Relaxed surfaces of Ba5Bi3O (I4/mcm)

Miller indices refer to the conventional cell with roughly a = 9.4 Å, c = 16.3 Å. A slab's termination, or an adsorbate's site, needn't be the most stable one. Unless it was free, the lattice is the bulk crystal's, which may come from another functional.

A (213) slab (80 Ba, 48 Bi and 16 O atoms, net moment 2 μB), relaxed in r2SCAN+rVV10:
144
Lattice="10.336 0 0 -1.9731 40.751 0 0 0 28.9019" pbc="T T F"
Ba 6.562 4.96 8.173
Bi 4.211 0.05 8.952
O 1.047 8.123 9.098
Ba -0.249 13.076 9.102
Bi 2.959 18.621 9.149
Ba 2.585 27.852 9.076
O 4.902 28.23 9.098
Ba 3.993 33.516 9.058
Ba 6.357 26.284 9.239
Bi 1.134 35.218 9.192
Bi 7.305 38.989 9.156
Ba 2.244 6.057 9.293
Bi 5.497 7.976 9.327
Bi 7.206 14.799 9.268
Bi 8.062 20.238 9.255
Ba 0.993 1.261 9.431
Ba 9.072 8.076 9.52
Ba 4.9 21.601 9.585
Ba 0.932 21.67 9.636
Ba 3.477 15.183 9.7
Bi -1.012 28.459 9.733
Ba 0.211 31.823 9.749
Ba 7.767 35.573 9.674
Ba 4.042 37.477 9.742
Ba 7.42 1.159 9.756
Ba 6.355 11.461 9.825
Ba -0.296 17.035 9.769
Bi 4.18 2.991 9.865
O 0.985 14.786 10.139
Bi 8.077 23.186 10.066
O 5.244 35.226 10.075
Ba 6.117 30.011 10.222
Ba 2.399 9.678 10.326
Bi 9.274 4.479 10.419
Bi 3.201 24.7 10.595
Ba 0.08 38.352 10.804
Ba 6.064 17.828 10.905
Bi 3.08 31.206 11.922
Bi 9.286 10.848 11.984
Ba -0.186 25.7 11.962
O 7.186 0.677 12.116
O 0.867 21.106 12.056
Bi 8.192 32.636 12.13
Ba 5.896 5.35 12.235
Bi 4.04 12.293 12.283
Ba 2.042 18.884 12.474
Ba 4.719 0.499 12.554
Bi 7.14 27.599 12.593
Ba 5.191 34.595 12.641
Ba 6.495 39.295 12.637
Ba 0.95 14.155 12.692
Ba 8.803 20.862 12.66
Bi 1.167 0.44 12.803
Bi 2.847 7.214 12.776
Ba 1.104 34.54 12.786
Ba 1.965 3.783 12.858
Ba 7.233 14.162 12.944
Ba 6.14 24.162 12.934
Ba 3.47 27.48 13.079
Ba -0.177 29.49 13.144
Bi 8.324 36.202 13.149
Ba 5.885 9.083 13.191
Bi 4.069 15.789 13.185
Bi 5.042 20.665 13.244
Ba 9.599 7.094 13.279
Ba 2.057 22.779 13.494
O 1.004 27.326 13.51
Bi 9.25 17.186 13.594
Bi 3.134 37.595 13.58
Ba 8.37 2.231 13.652
O 7.112 6.997 13.66
Ba 6.174 30.615 14.401
Ba 1.953 10.192 14.501
O 1.016 33.81 15.242
Ba -0.242 38.576 15.25
Bi 4.994 3.211 15.322
Bi -1.122 23.621 15.308
O 7.124 13.481 15.392
Ba 6.07 18.027 15.408
Ba -1.471 33.713 15.623
Bi 3.085 20.141 15.658
Bi 4.058 25.017 15.717
Ba 2.243 31.724 15.711
Bi -0.196 4.605 15.753
Ba 8.305 11.316 15.758
Ba 4.658 13.327 15.823
Ba 1.987 16.644 15.968
Ba 0.895 26.644 15.958
Ba 6.163 37.023 16.044
Ba 7.024 6.267 16.116
Bi 5.281 33.593 16.125
Bi 6.96 40.366 16.099
Ba -0.675 19.945 16.242
Ba 7.178 26.652 16.21
Ba 1.632 1.512 16.265
Ba 2.937 6.212 16.261
Bi 0.988 13.208 16.309
Ba 3.409 40.308 16.348
Ba 6.086 21.922 16.428
Bi 4.087 28.514 16.619
Ba 2.231 35.456 16.667
Bi -0.064 8.171 16.772
O 7.26 19.701 16.846
O 0.941 40.13 16.786
Ba 8.313 15.106 16.94
Bi -1.158 29.959 16.918
Bi 5.047 9.601 16.98
Ba 2.064 22.979 17.997
Ba 8.047 2.454 18.098
Bi 4.927 16.106 18.306
Bi -1.146 36.327 18.483
Ba 5.729 31.129 18.575
Ba 2.011 10.796 18.68
O 2.884 5.58 18.827
Bi 0.051 17.621 18.836
O 7.143 26.021 18.763
Bi 3.948 37.815 19.037
Ba 8.424 23.772 19.133
Ba 1.773 29.345 19.077
Ba 0.708 39.648 19.146
Ba 4.086 3.329 19.16
Ba 0.361 5.233 19.228
Ba 7.917 8.984 19.153
Bi 9.14 12.348 19.168
Ba 4.651 25.623 19.202
Ba 7.195 19.137 19.266
Ba 3.227 19.206 19.317
Ba -0.944 32.731 19.382
Ba 7.134 39.546 19.471
Bi 0.066 20.569 19.647
Bi 0.921 26.007 19.634
Bi 2.631 32.831 19.575
Ba 5.884 34.749 19.609
Bi 0.823 1.818 19.746
Bi 6.994 5.588 19.71
Ba 1.771 14.522 19.663
Ba 4.135 7.291 19.844
O 3.225 12.576 19.804
Ba 5.542 12.954 19.826
Bi 5.169 22.186 19.753
Ba 8.377 27.73 19.8
O 7.081 32.684 19.804
Bi 5.889 0.006 19.95
Ba 1.566 35.846 20.729

A (100) slab (60 Ba, 36 Bi and 12 O atoms), relaxed in r2SCAN+rVV10 with the first 36 atoms held:
108
Lattice="15.9516 0 0 0 18.5999 0 0 0 27.9049" pbc="T T F"
Ba 5.523 3.257 12.55
Ba 10.428 3.257 12.55
Ba 5.523 12.557 12.55
Ba 10.428 12.557 12.55
Ba 2.455 6.062 12.55
Ba 13.497 6.062 12.55
Ba 2.455 15.362 12.55
Ba 13.497 15.362 12.55
Bi 0 3.382 12.675
Bi 7.976 5.94 12.673
Bi 0 12.682 12.675
Bi 7.976 15.24 12.673
Ba 0 0.011 13.952
Bi 3.988 0.011 13.952
Ba 7.976 0.011 13.952
Bi 11.964 0.011 13.952
O 3.989 4.661 13.952
O 11.963 4.661 13.952
Ba 0 9.311 13.952
Bi 3.988 9.311 13.952
Ba 7.976 9.311 13.952
Bi 11.964 9.311 13.952
O 3.989 13.961 13.952
O 11.963 13.961 13.952
Bi 7.976 3.382 15.232
Bi 0 5.939 15.23
Bi 7.976 12.682 15.232
Bi 0 15.239 15.23
Ba 2.455 3.259 15.355
Ba 13.497 3.259 15.355
Ba 5.523 6.064 15.355
Ba 10.428 6.064 15.355
Ba 2.455 12.559 15.355
Ba 13.497 12.559 15.355
Ba 5.523 15.364 15.355
Ba 10.428 15.364 15.355
Bi 0 1.025 7.934
Bi 0 10.325 7.934
Ba 5.198 1.704 8.022
Ba 10.754 1.704 8.022
Ba 5.198 11.004 8.022
Ba 10.754 11.004 8.022
Ba 2.545 7.795 8.052
Ba 13.407 7.795 8.052
Bi 7.976 8.698 8.107
Ba 2.545 17.095 8.052
Ba 13.407 17.095 8.052
Bi 7.976 17.998 8.107
O 3.948 0.063 9.266
O 12.004 0.063 9.266
Ba 0 4.365 9.309
Ba 7.976 5.098 9.327
O 3.948 9.363 9.266
O 12.004 9.363 9.266
Ba 0 13.665 9.309
Ba 7.976 14.398 9.327
Bi 4.038 4.748 9.483
Bi 11.914 4.748 9.483
Bi 4.038 14.048 9.483
Bi 11.914 14.048 9.483
Bi 7.976 1.468 10.377
Bi 7.976 10.768 10.377
Bi 0 7.848 10.525
Bi 0 17.148 10.525
Ba 2.317 1.403 10.77
Ba 13.635 1.403 10.77
Ba 5.536 7.996 10.766
Ba 10.415 7.996 10.766
Ba 2.317 10.703 10.77
Ba 13.635 10.703 10.77
Ba 5.536 17.296 10.766
Ba 10.415 17.296 10.766
Ba 5.536 1.325 17.139
Ba 10.415 1.325 17.139
Ba 2.317 7.919 17.135
Ba 13.635 7.919 17.135
Ba 5.536 10.625 17.139
Ba 10.415 10.625 17.139
Ba 2.317 17.218 17.135
Ba 13.635 17.218 17.135
Bi 0 1.474 17.38
Bi 0 10.774 17.38
Bi 7.976 7.853 17.528
Bi 7.976 17.153 17.528
Bi 4.038 4.573 18.422
Bi 11.914 4.573 18.422
Bi 4.038 13.873 18.422
Bi 11.914 13.873 18.422
Ba 7.976 4.223 18.577
Ba 0 4.956 18.596
O 3.948 9.258 18.639
O 12.004 9.258 18.639
Ba 7.976 13.523 18.577
Ba 0 14.256 18.596
O 3.948 18.558 18.639
O 12.004 18.558 18.639
Bi 7.976 0.623 19.798
Bi 7.976 9.923 19.798
Ba 2.545 1.526 19.853
Ba 13.407 1.526 19.853
Ba 5.198 7.617 19.883
Ba 10.754 7.617 19.883
Ba 2.545 10.826 19.853
Ba 13.407 10.826 19.853
Ba 5.198 16.917 19.883
Ba 10.754 16.917 19.883
Bi 0 8.296 19.971
Bi 0 17.596 19.971

A (101) slab (40 Ba, 24 Bi and 8 O atoms, net moment 2 μB), relaxed in r2SCAN+rVV10:
72
Lattice="10.336 0 0 -1.9731 16.6138 0 0 0 31.8685" pbc="T T F"
Ba 7.509 8.509 8.249
Ba 3.203 0.561 8.276
Ba 6.43 12.507 8.289
Bi 4.337 9.858 8.901
Bi -0.049 1.365 9.004
Ba 8.187 4.418 9.422
Ba 2.067 12.947 9.509
O 7.023 6.748 9.745
O 1.072 15.252 9.798
Bi -1.208 11.138 10.083
Bi 5.081 2.786 10.246
Ba 4.559 6.456 10.196
Ba -1.353 14.978 10.567
Bi 5.171 14.424 10.738
Bi 0.662 6.057 10.944
Ba 8.028 1.108 11.641
Ba 1.762 9.436 11.591
Ba 1.787 2.807 11.869
Ba 2.253 16.128 11.946
Ba 8.099 7.797 11.962
Ba 5.825 11.053 12.087
Bi 9.114 4.527 12.898
Bi 2.786 12.707 12.989
Ba 5.38 4.099 13.539
Ba -0.826 12.374 13.556
Bi 4.997 7.844 13.905
O 2.932 3.762 13.981
O 7.059 12.07 14.044
Bi -1.063 16.189 13.998
Ba 5.905 14.253 14.346
Ba 1.792 5.951 14.383
Bi -0.159 9.053 14.746
Bi 6.03 0.764 14.829
Ba 3.01 10.414 15.826
Ba 9.209 2.112 15.94
Ba 2.864 2.246 15.928
Ba 1.925 14.634 15.887
Ba 8.176 6.338 15.982
Ba 7.091 10.558 16.042
Bi 6.044 3.594 17.04
Bi -0.076 11.918 17.122
Ba 4.196 6.719 17.522
Ba 8.309 15.021 17.485
O 3.042 8.902 17.825
O 9.141 0.596 17.887
Bi 0.828 4.783 17.87
Bi 5.104 13.128 17.963
Ba 6.694 0.259 18.329
Ba 0.59 8.598 18.312
Bi 7.315 8.265 18.879
Bi 0.987 16.445 18.971
Ba 4.276 9.919 19.782
Ba 7.847 4.843 19.922
Ba 2.001 13.175 19.906
Ba -0.05 1.551 19.999
Ba 4.045 3.25 20.228
Ba 8.338 11.536 20.277
Bi -0.898 14.915 20.924
Bi 4.929 6.548 21.13
Ba 1.118 5.994 21.302
Bi 6.993 1.572 21.622
Ba 5.542 14.516 21.673
Bi 0.973 9.834 21.786
O 9.029 5.72 22.07
O 3.077 14.224 22.123
Ba 8.034 8.025 22.36
Ba 1.913 16.554 22.446
Bi 1.787 2.993 22.864
Bi 5.764 11.113 22.967
Ba 8.871 3.797 23.593
Ba 3.671 8.465 23.579
Ba 2.591 12.462 23.619

A (103) slab (60 Ba, 36 Bi and 12 O atoms, net moment 2 μB), relaxed in r2SCAN+rVV10 with the first 38 atoms held:
108
Lattice="16.7305 0 0 -5.1784 17.8645 0 0 0 29.648" pbc="T T F"
Ba 7.756 2.243 12.516
Ba 5.167 11.175 12.516
Ba 1.68 8.706 13.033
Ba -0.91 17.638 13.033
Bi 7.882 5.79 13.15
Bi 5.293 14.722 13.15
Ba 14.363 2.694 13.391
Ba 11.774 11.626 13.391
O 1.977 0.57 13.669
Bi 0.682 5.036 13.67
O -0.612 9.503 13.669
Bi -1.907 13.969 13.67
Ba 4.512 4.684 13.951
Ba 1.923 13.617 13.951
Bi 10.923 1.826 14.189
Bi 8.334 10.758 14.189
Ba -2.122 7.605 14.305
Ba -4.712 16.538 14.305
Ba 10.339 7.83 14.824
Ba 7.75 16.762 14.824
Ba 6.07 8.055 15.343
Ba 3.481 16.987 15.343
Bi 12.345 4.902 15.459
Bi 9.755 13.834 15.459
Ba 2.025 2.044 15.697
Ba -0.564 10.976 15.697
Bi 5.855 1.692 15.978
O 4.56 6.158 15.979
Bi 3.265 10.624 15.978
O 1.97 15.09 15.979
Ba 8.905 4.034 16.257
Ba 6.315 12.966 16.257
Bi 15.385 0.938 16.498
Bi 12.796 9.87 16.498
Ba 2.268 6.954 16.615
Ba -0.321 15.887 16.615
Ba -1.219 4.485 17.132
Ba -3.808 13.418 17.132
Ba 0.183 0.185 7.935
Bi -3.417 14.633 8.001
Ba 10.651 6.362 8.456
Ba 8.01 15.242 8.466
Bi -0.215 3.564 8.625
Ba 6.428 0.758 8.888
Ba 4.31 9.625 8.887
O 8.663 7.013 9.241
O 5.997 15.894 9.234
Bi 9.649 2.911 9.335
Ba 11.049 11.725 9.269
Bi 7.167 11.819 9.292
Bi -2.115 17.269 9.417
Ba 13.368 2.452 9.513
Bi 0.886 8.814 9.531
Ba 6.999 5.27 9.75
Ba 4.336 14.219 9.776
Ba 2.35 5.452 10.191
Ba -0.365 14.402 10.203
Ba -1.675 5.871 10.738
Bi 1.932 11.508 10.685
Bi 4.562 2.753 10.885
Ba 8.45 8.753 10.988
Ba 5.623 17.604 10.992
Ba 12.271 15.002 11.164
Bi 9.546 17.35 11.233
Bi 12.202 8.45 11.302
O 10.949 12.879 11.302
O 13.498 4.032 11.358
Bi 2.117 16.563 11.487
Ba 1.214 1.803 11.586
Ba -1.46 10.555 11.585
Bi 4.985 7.631 11.719
Ba 11.189 4.78 12.087
Ba 8.555 13.633 12.085
Ba 12.079 1.948 17.561
Ba 9.534 10.959 17.563
Bi -3.626 16.961 17.928
Ba 5.323 4.925 18.062
Ba 2.818 14.038 18.063
Bi -0.758 8.029 18.161
O 9.77 2.696 18.29
O 7.14 11.713 18.346
Bi 5.887 16.142 18.346
Bi 8.543 7.242 18.415
Ba 5.818 9.59 18.484
Ba 12.466 6.989 18.656
Ba 9.639 15.84 18.66
Bi 1.975 3.975 18.763
Ba 8.212 0.856 18.91
Bi -0.573 13.085 18.963
Ba 1.723 10.191 19.445
Ba 4.186 1.276 19.457
Ba 16.269 1.458 19.898
Ba -2.978 10.373 19.872
Ba 9.9 4.276 20.135
Bi 0.472 15.778 20.117
Bi 3.474 7.324 20.231
Bi 13.619 3.817 20.313
O 12.092 8.699 20.414
Bi 10.922 12.774 20.356
Ba 7.04 12.868 20.379
O 9.426 17.58 20.407
Ba 0.109 5.97 20.76
Ba -2.951 14.967 20.761
Bi 6.752 3.164 21.023
Ba 12.616 0.366 21.192
Ba 10.079 9.35 21.182
Bi 4.776 9.959 21.647
Ba 6.354 6.543 21.713

A (112) slab (40 Ba, 24 Bi and 8 O atoms), relaxed in r2SCAN+rVV10 with the first 42 atoms held:
72
Lattice="10.336 0 0 0 13.1559 0 0 0 36.0919" pbc="T T F"
Ba 9.585 9.867 12.418
Ba 1.973 0 12.973
O 7.142 3.289 12.974
Ba 1.973 6.578 12.973
O 7.14 9.867 12.972
Ba 4.697 3.289 13.528
Ba 8.326 1.305 13.95
Ba 8.326 5.273 13.95
Bi 1.033 3.289 14.113
Bi 5.05 0 15.509
Bi 5.05 6.578 15.509
Bi 10.218 8.06 15.509
Ba 3.038 9.867 15.541
Ba 7.063 9.867 15.478
Bi 10.218 11.674 15.509
Bi 9.068 3.289 16.906
Ba 1.775 1.305 17.069
Ba 1.775 5.273 17.069
Ba 5.404 3.289 17.491
Ba 8.128 0 18.046
O 2.959 3.289 18.045
Ba 8.128 6.578 18.046
O 2.96 9.867 18.047
Ba 0.516 9.867 18.601
Ba 4.144 7.883 19.023
Ba 4.144 11.851 19.023
Bi 7.188 9.867 19.186
Bi 0.869 0 20.582
Bi 6.037 1.482 20.582
Ba 2.881 3.289 20.551
Ba 9.192 3.289 20.614
Bi 6.037 5.096 20.582
Bi 0.869 6.578 20.582
Bi 4.886 9.867 21.979
Ba 7.929 7.883 22.142
Ba 7.929 11.851 22.142
Ba 1.222 9.867 22.564
Ba 3.946 0 23.119
O 9.115 3.289 23.12
Ba 3.946 6.578 23.119
O 9.113 9.867 23.118
Ba 6.67 3.289 23.674
O 0.668 9.66 8.348
Ba 6.392 13.117 8.316
Ba 8.718 9.17 8.434
Bi 5.126 10.039 8.93
Ba 1.792 11.735 8.937
Ba 2.205 7.834 8.951
Bi 4.045 1.458 10.314
Bi 9.168 0.096 10.487
Ba 0.994 3.303 10.505
Ba 7.158 3.484 10.529
Bi 4.017 5.051 10.475
Bi 9.378 6.481 10.64
Ba 5.955 7.891 11.846
Bi 2.917 9.88 11.826
Ba 5.909 11.845 12.08
Ba 0.01 5.267 24.012
Ba 10.3 1.314 24.246
Bi 3.003 3.302 24.266
Bi 6.878 13.058 25.452
Bi 7.087 6.674 25.605
Ba 4.926 9.881 25.587
Ba 9.097 10.062 25.563
Bi 1.902 11.629 25.617
Bi 1.875 8.035 25.778
Ba 3.714 1.257 27.141
Bi 0.793 3.461 27.163
Ba 4.128 5.157 27.155
Ba 7.538 2.593 27.658
O 5.252 3.082 27.744
Ba 9.863 6.54 27.777

A (213) slab (80 Ba, 48 Bi and 16 O atoms), relaxed in r2SCAN+rVV10 with the first 62 atoms held:
144
Lattice="10.336 0 0 -1.9731 40.751 0 0 0 28.0831" pbc="T T F"
Bi 3.077 5.739 11.994
O 5.169 15.927 11.995
Bi 7.259 26.115 11.994
O -0.986 36.302 11.995
Ba 10.138 0.244 12.192
Ba 3.983 20.62 12.192
Bi 8.245 7.174 12.363
Ba 6.353 13.762 12.446
Bi 2.091 27.55 12.363
Ba 0.198 34.138 12.446
Bi 7.094 2.206 12.528
Ba 2.724 15.789 12.532
Bi 0.94 22.582 12.528
Ba 6.905 36.164 12.532
Ba 1.065 8.917 12.844
Ba 5.09 8.933 12.783
Ba 0 19.112 12.813
Ba -1.065 29.308 12.783
Ba 5.246 29.292 12.844
Ba 4.181 39.488 12.813
Ba 3.431 2.061 13.095
Bi 9.396 15.643 13.099
Ba 7.612 22.436 13.095
Bi 3.242 36.019 13.099
Ba -0.198 4.087 13.18
Ba 3.983 24.463 13.18
Bi 8.245 10.675 13.263
Bi 2.091 31.051 13.263
Ba 6.353 17.605 13.434
Ba 0.198 37.981 13.434
O 0.986 1.923 13.631
Bi 3.077 12.11 13.632
O 5.167 22.298 13.631
Bi 7.259 32.486 13.632
Ba 6.155 5.108 14.451
Ba 0 25.483 14.451
O 0.987 8.293 15.271
Bi 3.077 18.481 15.27
O 5.169 28.668 15.271
Bi 7.259 38.856 15.27
Ba -0.198 12.986 15.468
Ba 3.983 33.361 15.468
Bi 8.245 19.916 15.639
Bi 2.091 40.291 15.639
Ba 2.171 6.129 15.722
Ba 6.353 26.504 15.722
Ba 8.879 8.155 15.807
Bi 7.094 14.948 15.803
Ba 2.724 28.53 15.807
Bi 0.94 35.323 15.803
Ba 0.908 1.299 16.058
Ba 7.219 1.283 16.119
Ba 6.155 11.479 16.089
Ba 1.065 21.658 16.119
Ba 5.09 21.674 16.058
Ba 0 31.854 16.089
Bi 5.215 8.009 16.374
Ba 3.431 14.802 16.37
Bi -0.94 28.385 16.374
Ba 7.612 35.178 16.37
Ba -0.198 16.829 16.456
Ba 3.983 37.204 16.456
Ba 4.557 20.218 8.12
Ba -1.597 40.594 8.12
O 5.243 3.056 8.988
Bi 2.08 15.235 9.019
O -0.912 23.431 8.988
Bi 6.261 35.61 9.019
Ba 3.963 7.963 9.106
Bi 7.286 13.445 9.109
Ba 8.145 28.338 9.106
Bi 1.131 33.82 9.109
Ba 6.432 0.979 9.172
Bi 9.707 2.891 9.202
Bi 1.093 9.699 9.235
Ba 0.277 21.354 9.172
Bi 3.552 23.266 9.202
Bi 5.274 30.074 9.235
Ba 2.931 3 9.391
Ba 7.112 23.375 9.391
Ba 5.319 16.35 9.599
Ba 9.247 16.457 9.578
Ba -0.835 36.726 9.599
Ba 3.093 36.833 9.578
Ba 0.18 6.368 9.771
Ba 7.702 10.037 9.802
Bi 2.142 18.231 9.827
Ba 4.361 26.744 9.771
Ba 1.548 30.413 9.802
Bi 6.323 38.606 9.827
Ba 3.956 11.873 9.862
Ba 8.138 32.248 9.862
Ba 6.61 4.636 10.182
O 5.181 9.636 10.21
Ba 0.455 25.011 10.182
O -0.973 30.012 10.21
Bi 7.29 19.738 10.317
Bi 1.136 40.114 10.317
Ba 0.036 12.77 10.99
Ba 4.218 33.145 10.99
Bi 4.151 3.067 16.662
Bi 8.332 23.442 16.662
Ba 2.146 9.973 16.845
Ba 6.328 30.349 16.845
Bi 9.262 4.475 16.921
O 0.99 14.612 16.932
Bi 3.107 24.851 16.921
O 5.172 34.987 16.932
Ba 6.192 17.814 17.979
Ba 0.037 38.189 17.979
Bi 9.096 10.948 18.319
Bi 2.941 31.323 18.319
O 7.176 0.544 18.689
Ba 6.246 5.646 18.715
O 1.022 20.919 18.689
Ba 0.092 26.022 18.715
Bi 4.128 12.448 18.962
Bi 8.31 32.823 18.962
Ba 4.668 0.154 19.12
Ba 1.839 3.879 19.124
Bi 3.012 7.219 19.108
Ba 2.246 18.649 19.076
Ba 8.85 20.529 19.12
Ba 6.021 24.254 19.124
Bi 7.193 27.594 19.108
Ba 6.427 39.024 19.076
Ba 0.943 14.036 19.343
Ba 7.308 14.102 19.325
Ba 5.125 34.412 19.343
Ba 1.154 34.478 19.325
Bi 0.95 0.505 19.648
Bi 5.131 20.881 19.648
Ba 5.959 9.377 19.708
Ba -0.196 29.753 19.708
Ba 8.419 2.191 19.796
O 7.439 7.426 19.848
Bi 4.152 15.424 19.779
Bi 9.295 17.122 19.781
Ba 2.264 22.566 19.796
O 1.284 27.802 19.848
Bi 8.333 35.799 19.779
Bi 3.14 37.497 19.781
Ba 9.749 7.871 19.878
Ba 3.594 28.247 19.878

A (114) slab (40 Ba, 24 Bi and 8 O atoms, net moment 3.3 μB), relaxed in r2SCAN+rVV10 with the first 30 atoms held:
72
Lattice="13.1484 0 0 6.5742 15.3848 0 0 0 29.4406" pbc="T T F"
Bi 9.861 9.983 12.247
Ba 3.287 5.47 12.379
Ba 14.453 15.335 12.621
Ba 18.418 15.335 12.621
Bi 6.574 3.558 13.015
Bi 13.148 3.558 13.015
Ba 6.574 11.25 13.015
Ba 13.148 11.25 13.015
Ba 7.878 7.165 13.409
Ba 11.844 7.165 13.409
Ba 3.287 1.646 13.652
Bi 16.435 12.517 13.783
Ba 16.435 8.863 14.436
O 3.287 6.371 14.719
O 9.861 6.369 14.721
Bi 8.052 14.062 14.72
Bi 11.671 14.062 14.72
Ba 9.861 3.877 15.005
Bi 9.861 0.223 15.657
Ba 9.861 11.095 15.789
Ba 5.27 5.575 16.031
Ba 14.453 5.575 16.031
Ba 6.574 1.49 16.425
Ba 13.148 1.49 16.425
Bi 6.574 9.183 16.425
Bi 13.148 9.183 16.425
Ba 14.453 12.79 16.82
Ba 18.418 12.79 16.82
Ba 9.861 7.271 17.062
Bi 3.287 2.757 17.193
Bi 9.898 4.085 8.272
Ba 3.403 7.892 8.324
O 4.488 9.987 8.366
Ba 6.782 10.184 8.831
Bi 3.331 4.271 8.888
Ba 9.86 0.211 8.977
Ba 11.822 9.94 9.445
Ba 13.072 5.36 9.616
Ba 6.679 5.333 9.674
Bi 13.248 13.348 9.861
Bi 6.391 13.54 9.855
Ba 1.325 1.543 9.972
Ba 5.253 1.479 9.978
Bi 9.841 6.841 10.089
Ba 16.47 11.428 10.087
Bi 14.472 8.407 11.133
O 3.281 0.767 11.186
O 9.845 0.844 11.258
Bi 5.201 8.314 11.41
Ba 9.864 3.322 11.527
Ba 9.816 13.583 11.473
Ba 16.432 9.418 17.914
Bi 7.947 4.426 18.03
Ba 9.906 14.542 17.967
O 16.451 11.896 18.182
Bi 11.825 4.333 18.307
O 9.867 11.973 18.254
Ba 9.826 1.312 19.354
Bi 3.308 5.899 19.352
Ba 11.823 11.197 19.469
Ba 7.895 11.261 19.463
Bi 13.332 14.585 19.586
Bi 6.474 14.777 19.58
Ba 6.469 7.408 19.766
Ba 13.224 7.38 19.824
Ba 1.326 2.8 19.996
Ba 16.437 12.529 20.464
Ba 6.367 2.556 20.61
Bi 9.818 8.469 20.553
O 8.66 2.753 21.075
Ba 9.745 4.848 21.117
Bi 16.399 8.655 21.169

A (314) slab (60 Ba, 36 Bi and 12 O atoms), relaxed in r2SCAN+rVV10 with the first 44 atoms held:
108
Lattice="10.336 0 0 -1.9731 28.2002 0 0 0 29.9984" pbc="T T F"
Ba 3.431 25.993 12.115
Ba -0.198 27.996 12.435
Ba 7.063 4.655 12.603
O 7.142 11.693 12.633
O 0.986 25.794 12.632
Ba 3.038 4.632 12.662
Ba 8.326 9.491 12.83
Ba 4.697 11.494 13.15
Bi -0.118 6.33 13.283
Ba 5.956 16.331 13.374
Bi 1.033 11.283 13.697
Ba 8.128 0.662 13.816
Bi 5.05 7.712 13.816
Ba 1.973 14.762 13.816
Bi -1.104 21.812 13.816
Bi 2.913 18.241 13.935
Ba 8.326 13.193 14.258
Bi 4.064 23.194 14.349
Ba -0.751 18.03 14.481
Ba 5.956 20.033 14.802
O 2.96 3.73 15
O 7.14 17.831 14.999
Ba 0.908 24.892 14.97
Ba 7.219 24.87 15.029
Ba 4.144 1.528 15.197
Ba 0.516 3.531 15.517
Bi 4.064 26.567 15.649
Ba 1.775 8.368 15.741
Bi 7.188 3.32 16.063
Ba 8.128 6.799 16.183
Bi 5.05 13.849 16.183
Ba 1.973 20.9 16.183
Bi -1.104 27.95 16.183
Bi 9.068 10.278 16.302
Ba 4.144 5.23 16.624
Bi -0.118 15.232 16.716
Ba 5.404 10.068 16.848
Ba 1.775 12.071 17.168
Ba 7.063 16.93 17.337
O 2.959 9.868 17.365
Ba 3.038 16.907 17.395
O 7.142 23.968 17.367
Ba 8.326 21.766 17.563
Ba 4.697 23.769 17.884
Ba 1.27 21.049 8.103
Ba 6.374 25.176 8.101
Ba 2.592 26.832 8.148
O 4.92 27.17 8.182
Bi 8.346 22.03 8.582
Ba 5.88 4.156 8.85
Bi -1.027 27.353 8.903
Bi 3.027 5.876 9.189
Ba 2.112 2.439 9.303
Ba 6.557 16.516 9.332
Bi 3.167 23.647 9.414
Ba 8.08 0.585 9.525
Bi 9.24 9.59 9.483
Bi 4.025 11.37 9.625
Ba 9.647 6.094 9.763
Ba 5.91 7.938 10.03
O 7.122 5.693 10.138
O 1.114 19.682 10.136
Ba 7.272 12.415 10.297
Ba 0.86 12.534 10.274
Ba 2.117 17.445 10.522
Bi 4.111 14.278 10.725
Ba -1.314 19.641 10.922
Ba -0.207 24.367 10.862
Bi 5.303 19.105 11.097
Ba 1.972 8.687 11.227
Ba 6.136 22.613 11.261
Bi 5.025 1.609 11.396
Bi -1.078 15.655 11.425
Bi 7.112 26.167 11.584
Bi 10.124 2.971 11.831
Ba 2.303 21.167 11.939
Ba 7.797 0.394 18.059
Bi -0.023 18.591 18.167
Bi 1.015 23.595 18.415
Bi 0.842 5.906 18.574
Bi 5.076 19.952 18.602
Ba 1.991 27.149 18.737
Ba 8.128 12.874 18.772
Bi 4.798 2.456 18.901
Ba 1.079 1.921 19.076
Ba 8.335 25.395 19.136
Bi 5.99 7.284 19.274
Ba 7.984 4.116 19.477
Ba 9.241 9.027 19.725
Ba 2.829 9.146 19.702
O 8.987 1.879 19.862
O 2.979 15.869 19.861
Ba 4.19 13.624 19.968
Ba 0.454 15.467 20.235
Bi 6.076 10.191 20.373
Bi 0.86 11.972 20.516
Ba 2.02 20.977 20.473
Bi 4.961 26.114 20.584
Ba 3.543 5.045 20.667
Ba 7.989 19.122 20.695
Bi 7.074 15.685 20.809
Ba 4.221 17.406 21.148
Bi -1.182 22.409 21.095
Bi -0.218 27.731 21.417
O 3.207 22.592 21.816
Ba 8.831 0.513 21.896
Ba 5.536 22.93 21.85
Ba 1.754 24.586 21.897
